Relaxed structures: Pnnm RuP2(101) on R-3m LiCoO2(10-14)

1 cell of RuP2(101) on 2 of LiCoO2(10-14), with [10-1] along [1-210]; the film is strained by −4.2% and −4.4% in the plane and +1.1% along its normal. The learned potential PET-MAD placed the film on the substrate, for up to three pairs of terminations. DFT then relaxed up to 6 Å on each side of the interface, with the rest of the substrate held and the rest of the film rigid, and the same atoms of each slab alone.

The interface (18 Co, 18 Li, 36 O, 36 P and 18 Ru atoms), relaxed in r2SCAN+rVV10:
126
Lattice="5.6061 0 0 0 5.641 0 0 0 53.76" pbc="T T F"
Li 0.001 0.209 7.159
Li 2.804 0.209 7.159
O 1.403 1.705 7.161
O 4.207 1.705 7.161
Co 0.001 2.945 7.264
Co 2.804 2.945 7.264
O 1.403 4.269 7.278
O 4.206 4.269 7.278
O 0 3.083 9.09
O 2.803 3.083 9.09
Li 1.399 1.497 9.168
Li 4.202 1.497 9.168
Co 1.402 4.366 9.198
Co 4.205 4.366 9.198
O 0.001 0.011 9.293
O 2.804 0.011 9.293
O 1.401 4.445 11.124
O 4.205 4.445 11.124
Co 0 0.104 11.201
Co 2.803 0.104 11.201
Li 0 2.925 11.201
Li 2.803 2.925 11.201
O 1.401 1.405 11.278
O 4.205 1.405 11.278
O 0 0.197 13.112
O 2.803 0.197 13.112
Co 1.401 1.497 13.189
Co 4.205 1.497 13.189
Li 1.401 4.318 13.189
Li 4.205 4.318 13.189
O 0 2.798 13.266
O 2.803 2.798 13.266
O 1.401 1.59 15.101
O 4.205 1.59 15.101
Li 0 0.07 15.177
Li 2.803 0.07 15.177
Co 0 2.89 15.177
Co 2.803 2.89 15.177
O 1.401 4.191 15.254
O 4.205 4.191 15.254
O 0 2.983 17.089
O 2.803 2.983 17.089
Li 1.401 1.462 17.166
Li 4.205 1.462 17.166
Co 1.401 4.283 17.166
Co 4.205 4.283 17.166
O 0 5.584 17.243
O 2.803 5.584 17.243
Li 5.594 2.847 19.128
O 1.394 4.384 19.071
O 4.2 4.385 19.074
Co 2.796 0.044 19.15
Co 5.599 0.042 19.153
O 1.39 1.34 19.241
O 4.199 1.341 19.206
Li 2.799 2.852 19.156
Li 1.396 4.207 21.028
O 2.789 0.144 21.062
O 5.592 0.138 21.069
Co 4.19 1.458 21.12
Co 1.388 1.444 21.171
O 2.76 2.752 21.209
Li 4.176 4.225 21.174
O 0.011 2.748 21.283
O 4.197 1.482 22.955
O 1.4 1.484 23.098
Li 2.821 5.619 23.07
Li 5.513 5.618 23.088
Co 5.555 2.762 23.238
O 4.191 4.11 23.226
Co 2.867 2.741 23.267
O 1.312 4.124 23.578
P 3.74 2.528 25.297
P 1.173 4.052 25.255
Ru 0.364 1.988 25.852
Ru 3.234 4.68 25.995
P 5.347 5.481 26.207
P 2.462 1.123 26.286
P 5.389 2.659 27.913
P 2.581 4.069 28.006
Ru 1.91 1.943 28.438
Ru 4.752 4.778 28.397
P 4.051 1.25 28.854
P 1.239 5.492 28.902
P 1.145 2.651 30.527
P 3.942 4.073 30.526
Ru 3.27 1.95 30.976
Ru 0.464 4.773 30.975
P 5.399 1.256 31.422
P 2.593 5.468 31.425
P 2.505 2.651 33.07
P 5.302 4.073 33.069
Ru 4.63 1.95 33.519
Ru 1.824 4.773 33.519
P 1.153 1.256 33.965
P 3.953 5.468 33.968
P 3.865 2.651 35.613
P 1.056 4.073 35.612
Ru 0.384 1.95 36.062
Ru 3.184 4.773 36.062
P 2.513 1.256 36.508
P 5.313 5.468 36.511
P 5.225 2.651 38.156
P 2.416 4.073 38.155
Ru 1.744 1.95 38.605
Ru 4.544 4.773 38.605
P 3.873 1.256 39.051
P 1.067 5.468 39.054
P 0.979 2.651 40.699
P 3.776 4.073 40.698
Ru 3.104 1.95 41.148
Ru 0.298 4.773 41.148
P 5.233 1.256 41.594
P 2.427 5.468 41.597
P 2.367 2.659 43.243
P 5.166 4.064 43.242
Ru 4.482 1.955 43.658
Ru 1.677 4.768 43.659
P 1.007 1.245 44.121
P 3.809 5.479 44.122
P 3.821 2.683 45.965
P 1.014 4.043 45.961
Ru 0.323 1.897 46.114
Ru 3.122 4.828 46.112
P 2.394 1.247 46.682
P 5.197 5.479 46.674

The strained slab of Pnnm RuP2(101) alone (36 P and 18 Ru atoms), relaxed in r2SCAN+rVV10:
54
Lattice="5.6061 0 0 0 5.641 0 0 0 34.56" pbc="T T F"
P 3.81 2.773 6.582
P 1.008 4.171 6.593
Ru 0.268 2.084 7.117
Ru 3.072 4.86 7.118
P 2.441 1.375 7.442
P 5.244 5.572 7.447
P 5.25 2.76 9.154
P 2.446 4.184 9.154
Ru 1.789 2.063 9.652
Ru 4.591 4.881 9.652
P 3.916 1.347 10.092
P 1.112 5.597 10.093
P 1.023 2.761 11.747
P 3.82 4.183 11.746
Ru 3.148 2.06 12.196
Ru 0.341 4.883 12.196
P 5.277 1.367 12.643
P 2.47 5.578 12.645
P 2.383 2.761 14.29
P 5.18 4.183 14.289
Ru 4.508 2.06 14.739
Ru 1.701 4.883 14.739
P 1.031 1.367 15.186
P 3.83 5.578 15.188
P 3.743 2.761 16.833
P 0.934 4.183 16.832
Ru 0.262 2.06 17.282
Ru 3.061 4.883 17.282
P 2.391 1.367 17.729
P 5.19 5.578 17.731
P 5.103 2.761 19.376
P 2.293 4.183 19.375
Ru 1.622 2.06 19.825
Ru 4.421 4.883 19.825
P 3.751 1.367 20.272
P 0.944 5.578 20.274
P 0.856 2.761 21.919
P 3.654 4.183 21.918
Ru 2.982 2.06 22.368
Ru 0.175 4.883 22.368
P 5.111 1.367 22.815
P 2.304 5.578 22.817
P 2.245 2.769 24.463
P 5.044 4.174 24.462
Ru 4.359 2.065 24.878
Ru 1.554 4.878 24.879
P 0.884 1.355 25.341
P 3.686 5.589 25.342
P 3.698 2.793 27.185
P 0.892 4.153 27.181
Ru 0.2 2.008 27.335
Ru 3 4.939 27.332
P 2.272 1.357 27.903
P 5.074 5.59 27.894
